Relaxed structures from a DFT study of In on P's site at the P core of the perfect 60° dislocation in InP (F-43m)

They can include metastable forms and reference structures, such as a clean host or a free molecule. Learned potentials proposed many of the starting structures, and made any amorphous part.

The defect in the dipole's cell (In289P287), relaxed in r2SCAN:
576
Lattice="19.6787 -20.5315 -0.9592 23.5939 20.5315 0.4259 0 0 16.707" pbc="T T T"
P 25.757 -0.476 -0.319
P 23.922 -3.852 -0.036
In 19.025 -2.969 -0.034
In 26.333 -2.993 -0.034
P 21.704 -7.259 0.138
In 24.11 -6.413 0.11
P 16.669 -3.848 0.077
P 31.568 -3.556 0.105
P 11.248 -0.695 0.094
P 21.561 -17.546 0.203
In 24.033 -16.695 0.207
P 24.17 -14.116 0.23
In 26.614 -13.272 0.249
P 26.653 -10.679 0.208
In 21.781 -9.822 0.208
In 29.078 -9.784 0.236
P 29.084 -7.174 0.155
In 16.878 -6.395 0.22
In 31.511 -6.208 0.205
In 16.834 -16.676 0.258
P 16.962 -14.12 0.326
In 19.36 -13.241 0.258
P 19.379 -10.682 0.26
In 14.613 -9.828 0.389
P 14.521 -7.293 0.407
In 11.962 -3.158 0.446
In 34.197 -2.882 0.411
P 12.241 -10.712 0.52
In 9.823 -6.753 0.56
P 42.151 -0.465 0.574
In 37.485 0.443 0.607
P 7.39 -7.408 0.72
P 9.764 -4.296 0.701
P 35.012 -0.412 0.691
P 38.025 2.962 0.757
In 5.124 -3.149 0.899
In 33.466 4.056 0.931
In 35.869 7.303 0.877
P 33.454 6.56 0.988
P 5.53 -0.65 1.059
In 1.343 0.453 1.103
P 31.108 3.168 1.059
In 31.007 10.622 1.072
In 28.665 7.312 1.16
P 28.607 9.828 1.186
P 9.562 3.02 1.307
P 26.312 6.398 1.301
P 11.879 6.468 1.298
In 14.288 7.335 1.349
P 21.467 9.796 1.34
P 14.246 9.922 1.274
In 16.681 10.727 1.334
In 23.862 10.653 1.297
P 23.879 13.2 1.328
P 16.731 13.299 1.331
In 26.269 14.053 1.268
In 11.968 3.899 1.35
In 26.453 3.859 1.361
P 19.125 6.392 1.398
In 21.527 7.24 1.375
In 19.176 14.116 1.363
P 26.337 16.587 1.354
P 19.39 16.674 1.427
In 21.848 17.554 1.426
In 7.962 -0.759 1.473
P 24.111 2.948 1.482
P 16.879 2.98 1.484
In 19.287 3.829 1.497
P 14.828 -0.473 1.654
P 29.321 -0.417 1.734
In 17.224 0.423 1.69
In 24.522 0.418 1.734
P 22.156 -0.468 1.755
In 22.649 -2.996 2.027
In 31.431 0.851 2.036
P 20.263 -3.848 2.069
P 27.67 -3.798 2.09
In 15.452 -2.955 2.141
In 30.112 -2.89 2.134
In 10.21 0.556 2.146
P 25.37 -7.248 2.21
In 20.478 -6.401 2.219
In 27.788 -6.374 2.228
P 17.965 -17.566 2.336
In 20.393 -16.668 2.295
P 20.543 -14.105 2.339
In 22.965 -13.246 2.311
P 22.999 -10.676 2.296
P 30.285 -10.668 2.348
In 25.42 -9.825 2.288
P 18.095 -7.265 2.298
P 32.727 -7.127 2.321
In 15.816 -13.225 2.424
In 18.188 -9.815 2.351
P 15.805 -10.684 2.46
In 13.317 -6.447 2.505
In 35.201 -6.366 2.461
P 13.169 -3.91 2.521
P 35.385 -3.792 2.508
In 11.046 -9.909 2.631
In 8.541 -3.182 2.643
In 37.903 -2.979 2.563
P 10.987 -7.4 2.692
P 38.576 -0.478 2.688
In 41.032 0.437 2.667
In 34.063 0.681 2.82
P 6.217 -4.12 2.928
In 36.97 3.923 2.858
P 37.026 6.449 2.949
P 34.577 3.161 2.998
In 32.271 7.361 3.093
P 2.435 -0.443 3.211
P 5.584 2.956 3.232
In 29.93 4.033 3.161
P 29.88 6.539 3.24
P 32.22 9.87 3.158
In 4.936 0.43 3.27
In 8.12 3.809 3.277
P 8.144 6.401 3.31
In 27.416 10.644 3.292
P 27.403 13.163 3.341
In 29.806 13.926 3.258
In 25.112 7.245 3.397
In 10.592 7.256 3.374
P 17.879 9.847 3.43
P 25.037 9.785 3.381
In 20.297 10.683 3.435
In 13.015 10.787 3.352
In 22.767 14.113 3.435
P 13.24 2.992 3.474
P 27.656 3.004 3.457
P 15.506 6.447 3.458
P 22.733 6.378 3.469
In 17.925 7.277 3.484
P 20.352 13.245 3.451
P 22.973 16.669 3.514
In 25.394 17.578 3.494
P 20.526 2.965 3.607
In 22.905 3.828 3.561
In 15.652 3.872 3.558
P 18.535 -0.446 3.808
In 20.915 0.422 3.808
In 13.72 0.454 3.776
In 28.076 0.496 3.784
P 25.757 -0.472 3.858
P 23.922 -3.85 4.141
In 19.031 -2.969 4.137
In 26.333 -2.99 4.143
P 16.681 -3.861 4.226
In 24.043 -16.68 4.347
P 21.705 -7.26 4.313
P 29.084 -7.165 4.338
In 24.111 -6.412 4.287
P 31.567 -3.551 4.285
P 11.394 -0.412 4.252
P 21.564 -17.542 4.372
In 16.834 -16.673 4.432
P 24.167 -14.105 4.399
In 26.606 -13.252 4.426
In 19.363 -13.239 4.43
P 19.382 -10.681 4.433
P 26.651 -10.663 4.39
In 21.785 -9.823 4.383
In 29.077 -9.774 4.423
In 16.889 -6.404 4.382
In 31.511 -6.204 4.387
P 16.965 -14.117 4.499
In 11.904 -2.931 4.524
In 14.62 -9.829 4.557
P 14.531 -7.297 4.564
In 34.197 -2.88 4.589
P 12.249 -10.711 4.693
In 9.773 -6.482 4.742
P 9.639 -3.96 4.785
P 42.135 -0.462 4.759
In 37.486 0.445 4.782
P 7.404 -7.345 4.92
P 35.014 -0.411 4.868
P 38.027 2.962 4.932
In 5.387 -2.975 5.017
In 33.466 4.059 5.109
In 35.87 7.304 5.052
P 6.344 -0.536 5.175
P 31.108 3.173 5.237
P 33.456 6.563 5.165
In 9.11 0.426 5.317
In 1.316 0.458 5.287
In 28.676 7.338 5.345
In 31.031 10.673 5.269
P 9.336 2.99 5.408
P 28.63 9.86 5.37
In 26.339 14.134 5.443
In 11.878 3.733 5.523
In 26.459 3.871 5.542
P 11.813 6.348 5.476
P 26.325 6.413 5.482
In 14.231 7.269 5.528
P 21.492 9.82 5.523
P 14.222 9.873 5.455
In 16.659 10.701 5.514
In 23.889 10.689 5.478
P 23.942 13.244 5.51
P 16.722 13.28 5.512
In 19.168 14.106 5.544
P 26.552 16.68 5.537
P 19.143 6.411 5.583
In 21.544 7.261 5.558
P 19.385 16.667 5.61
In 21.841 17.552 5.612
P 16.907 2.989 5.675
P 24.118 2.956 5.663
In 19.307 3.85 5.684
P 15.018 -0.496 5.833
P 22.159 -0.463 5.935
P 29.319 -0.415 5.912
In 17.355 0.445 5.898
In 24.525 0.424 5.913
P 20.266 -3.849 6.241
In 22.651 -2.991 6.205
In 31.43 0.853 6.207
P 27.667 -3.796 6.269
In 15.457 -3.009 6.295
In 30.109 -2.888 6.312
P 25.367 -7.245 6.39
In 20.479 -6.403 6.395
In 27.785 -6.372 6.409
P 17.966 -17.562 6.51
In 20.394 -16.659 6.46
P 20.542 -14.099 6.515
In 22.964 -13.246 6.489
P 22.998 -10.676 6.474
P 30.279 -10.695 6.524
In 18.193 -9.815 6.526
In 25.416 -9.82 6.472
P 18.096 -7.266 6.47
P 32.722 -7.142 6.497
In 15.82 -13.224 6.597
P 15.81 -10.684 6.631
In 13.319 -6.422 6.639
In 35.195 -6.375 6.638
P 13.125 -3.888 6.579
P 35.38 -3.799 6.685
In 37.896 -2.982 6.741
In 11.039 -9.861 6.768
P 10.97 -7.343 6.802
In 41.019 0.443 6.846
P 38.567 -0.479 6.867
In 6.27 -6.449 7.019
In 8.733 -3.151 7.024
In 34.059 0.682 6.994
In 36.973 3.923 7.034
P 6.343 -3.914 7.141
P 37.031 6.449 7.12
In 5.105 0.388 7.247
P 34.58 3.16 7.173
P 2.558 -0.446 7.305
In 29.933 4.038 7.34
In 32.277 7.367 7.27
P 32.228 9.877 7.34
P 5.541 2.954 7.394
P 29.886 6.545 7.419
P 9.533 -0.733 7.543
In 8.026 3.801 7.479
P 8.128 6.389 7.483
In 27.452 10.715 7.467
In 13.006 10.768 7.53
P 27.47 13.251 7.526
P 13.169 2.878 7.632
P 27.659 3.008 7.636
P 15.471 6.394 7.631
P 22.751 6.398 7.649
In 10.58 7.222 7.553
In 25.129 7.279 7.573
P 17.868 9.827 7.607
P 25.073 9.826 7.559
In 20.288 10.677 7.611
P 20.36 13.241 7.626
In 22.779 14.117 7.605
In 25.447 17.587 7.627
In 13.577 0.3 7.75
In 15.587 3.807 7.725
In 22.916 3.845 7.741
In 17.893 7.252 7.658
P 23.015 16.673 7.675
P 20.54 2.972 7.79
P 25.757 -0.469 8.039
P 18.576 -0.445 8.024
In 20.945 0.43 8.007
In 28.077 0.499 7.963
P 23.92 -3.85 8.32
In 19.031 -2.977 8.309
In 26.331 -2.987 8.322
P 16.678 -3.871 8.401
P 21.553 -17.544 8.541
In 24.019 -16.695 8.528
P 21.703 -7.26 8.492
P 29.08 -7.18 8.514
In 24.109 -6.412 8.468
P 31.562 -3.56 8.46
In 16.84 -16.668 8.607
P 24.161 -14.118 8.575
In 26.6 -13.267 8.61
In 19.365 -13.237 8.611
P 19.382 -10.679 8.613
P 26.646 -10.676 8.569
In 21.785 -9.824 8.563
In 29.074 -9.792 8.599
In 16.888 -6.412 8.558
In 31.506 -6.215 8.562
P 11.428 -0.661 8.648
P 16.966 -14.114 8.676
In 14.616 -9.823 8.721
P 14.521 -7.288 8.712
P 12.24 -10.696 8.833
In 12.06 -3.115 8.771
In 34.188 -2.885 8.763
In 9.81 -6.617 8.944
P 42.178 -0.464 8.902
P 35.003 -0.414 9.042
In 37.473 0.445 8.956
P 7.4 -7.342 9.088
P 9.782 -4.128 9.072
P 38.032 2.96 9.105
In 35.869 7.317 9.211
In 5.341 -2.952 9.258
In 33.468 4.058 9.283
P 33.459 6.562 9.34
In 1.385 0.448 9.389
P 31.112 3.168 9.412
In 31.019 10.676 9.439
P 6.053 -0.466 9.453
In 28.674 7.342 9.519
P 28.623 9.864 9.545
In 8.559 0.417 9.571
P 9.237 2.914 9.586
P 11.787 6.275 9.647
P 14.21 9.841 9.63
In 26.338 14.142 9.629
In 11.812 3.631 9.691
In 26.46 3.875 9.718
P 26.324 6.418 9.657
In 14.201 7.227 9.702
In 21.531 7.256 9.732
P 21.489 9.816 9.697
In 16.647 10.684 9.689
In 23.888 10.691 9.653
P 23.942 13.246 9.686
P 16.72 13.267 9.685
In 19.167 14.102 9.715
P 26.526 16.692 9.721
P 16.874 2.969 9.842
P 24.121 2.957 9.84
P 19.128 6.397 9.754
P 19.398 16.664 9.776
In 21.861 17.554 9.765
P 14.921 -0.53 9.935
In 19.281 3.833 9.853
P 22.168 -0.463 10.13
P 29.321 -0.416 10.089
In 17.267 0.419 10.053
In 24.531 0.426 10.099
P 20.259 -3.848 10.422
P 27.666 -3.799 10.444
In 22.647 -2.994 10.383
In 31.431 0.852 10.396
In 15.484 -3.001 10.485
In 30.108 -2.891 10.489
In 20.4 -16.667 10.644
P 25.366 -7.255 10.569
In 20.474 -6.402 10.573
In 27.783 -6.376 10.583
P 17.969 -17.564 10.686
P 20.543 -14.105 10.694
In 22.968 -13.256 10.671
P 22.997 -10.684 10.654
P 30.277 -10.717 10.697
In 18.188 -9.814 10.705
In 25.418 -9.834 10.655
P 18.09 -7.264 10.652
P 32.719 -7.154 10.67
In 15.818 -13.22 10.773
P 15.802 -10.678 10.801
In 13.353 -6.49 10.84
In 35.191 -6.382 10.808
P 13.206 -3.972 10.85
P 35.377 -3.804 10.854
In 37.894 -2.983 10.901
In 11.053 -9.929 10.951
P 11.011 -7.425 11
P 38.574 -0.481 11.027
In 41.03 0.441 10.986
In 6.276 -6.461 11.198
In 8.756 -3.191 11.2
In 34.064 0.68 11.175
In 36.975 3.924 11.202
P 6.357 -3.928 11.325
P 34.583 3.158 11.347
P 37.029 6.45 11.281
In 32.271 7.36 11.442
P 2.43 -0.439 11.513
In 4.896 0.447 11.519
In 29.932 4.033 11.512
P 32.223 9.869 11.506
P 5.504 2.972 11.597
P 29.882 6.539 11.591
In 27.447 10.713 11.645
P 9.495 -0.754 11.659
In 8.01 3.786 11.68
P 8.12 6.372 11.67
In 10.578 7.193 11.724
In 25.123 7.275 11.748
P 25.069 9.823 11.734
In 13.001 10.754 11.702
P 27.471 13.249 11.704
P 13.148 2.849 11.802
P 27.658 3.004 11.81
P 15.459 6.38 11.806
P 22.745 6.393 11.82
In 17.883 7.241 11.831
P 17.861 9.816 11.782
In 20.282 10.669 11.785
P 20.351 13.234 11.8
In 22.768 14.112 11.78
In 25.411 17.579 11.818
In 13.536 0.264 11.901
In 15.562 3.794 11.894
In 22.907 3.839 11.913
P 22.987 16.668 11.852
P 20.528 2.967 11.958
In 28.078 0.495 12.141
P 25.76 -0.473 12.22
P 18.526 -0.449 12.186
In 20.906 0.425 12.177
P 23.918 -3.852 12.497
In 19.031 -2.972 12.496
In 26.33 -2.992 12.498
In 24.105 -6.414 12.642
P 16.681 -3.861 12.604
P 31.567 -3.558 12.634
P 21.556 -17.544 12.733
In 24.034 -16.681 12.75
In 21.779 -9.826 12.739
P 21.698 -7.262 12.67
P 29.082 -7.179 12.685
In 16.89 -6.405 12.745
In 31.508 -6.212 12.733
In 16.836 -16.674 12.784
P 24.164 -14.11 12.768
In 26.616 -13.293 12.814
In 19.361 -13.241 12.789
P 19.375 -10.681 12.792
P 26.653 -10.694 12.751
In 29.074 -9.791 12.768
P 11.374 -0.652 12.82
P 16.961 -14.115 12.853
In 14.625 -9.845 12.912
P 14.538 -7.314 12.924
In 34.199 -2.882 12.937
P 12.258 -10.741 13.015
In 12.032 -3.105 12.956
In 9.814 -6.679 13.108
P 42.104 -0.466 13.082
In 37.497 0.446 13.129
P 9.79 -4.196 13.23
P 35.023 -0.414 13.217
P 7.395 -7.368 13.263
P 38.027 2.967 13.282
In 5.326 -2.982 13.442
In 35.876 7.28 13.39
In 33.466 4.05 13.456
P 33.458 6.553 13.511
P 5.986 -0.488 13.611
In 1.271 0.468 13.587
P 31.11 3.16 13.584
In 31.015 10.652 13.612
In 8.505 0.33 13.722
In 28.668 7.328 13.693
P 28.617 9.849 13.718
P 9.246 2.835 13.753
P 11.786 6.26 13.826
P 26.317 6.408 13.831
P 14.207 9.836 13.804
In 23.882 10.684 13.828
In 26.327 14.128 13.806
In 11.806 3.611 13.864
In 26.455 3.866 13.891
P 19.127 6.393 13.925
In 14.198 7.221 13.88
In 21.53 7.25 13.905
P 21.484 9.81 13.87
In 16.643 10.679 13.864
P 23.931 13.239 13.86
P 16.709 13.262 13.859
In 19.153 14.096 13.887
P 19.366 16.659 13.948
P 26.509 16.675 13.895
In 21.817 17.547 13.935
P 16.873 2.967 14.007
P 24.114 2.952 14.012
In 19.279 3.828 14.024
P 14.863 -0.515 14.143
In 17.232 0.413 14.228
P 22.15 -0.466 14.297
P 29.324 -0.421 14.265
In 24.517 0.421 14.271
P 20.26 -3.847 14.604
P 27.669 -3.802 14.619
In 22.647 -2.994 14.561
In 31.438 0.842 14.558
P 25.367 -7.251 14.74
In 15.461 -2.983 14.675
In 30.112 -2.894 14.663
In 20.392 -16.67 14.827
P 22.996 -10.679 14.83
In 25.417 -9.827 14.822
P 18.088 -7.26 14.839
P 32.723 -7.139 14.845
In 20.473 -6.401 14.753
In 27.787 -6.377 14.757
P 17.963 -17.565 14.866
P 20.54 -14.107 14.873
In 22.961 -13.249 14.855
P 30.281 -10.695 14.867
In 18.185 -9.812 14.886
In 15.816 -13.226 14.956
P 15.802 -10.685 14.997
In 13.337 -6.479 15.023
In 35.196 -6.372 14.985
P 13.18 -3.953 15.042
P 35.381 -3.796 15.035
In 11.062 -9.972 15.122
In 37.899 -2.98 15.089
P 11.022 -7.475 15.16
P 38.573 -0.478 15.217
In 41.03 0.437 15.198
In 34.07 0.68 15.345
In 6.26 -6.489 15.371
In 8.758 -3.308 15.353
In 36.972 3.922 15.388
P 6.326 -3.965 15.51
P 34.578 3.16 15.526
P 37.025 6.449 15.478
In 4.819 0.46 15.637
In 32.269 7.34 15.615
P 2.361 -0.444 15.665
In 29.93 4.02 15.686
P 32.224 9.847 15.676
P 5.559 2.947 15.796
P 29.878 6.525 15.764
In 27.438 10.69 15.819
P 9.248 -0.838 15.861
In 8.129 3.687 15.902
P 8.152 6.314 15.863
In 10.585 7.22 15.89
In 25.118 7.262 15.923
P 25.058 9.808 15.909
In 13.008 10.773 15.872
P 27.454 13.222 15.879
In 22.751 14.105 15.95
P 13.17 2.91 15.999
P 27.654 2.997 15.984
P 15.477 6.398 15.982
P 22.739 6.385 15.996
In 17.898 7.248 16.004
P 17.864 9.822 15.956
In 20.282 10.668 15.957
P 20.338 13.232 15.972
P 22.945 16.661 16.015
In 25.357 17.575 15.969
In 13.527 0.343 16.138
P 20.524 2.965 16.132
In 15.595 3.812 16.065
In 22.904 3.832 16.088
In 20.897 0.423 16.349
In 28.077 0.49 16.313
P 18.513 -0.447 16.356
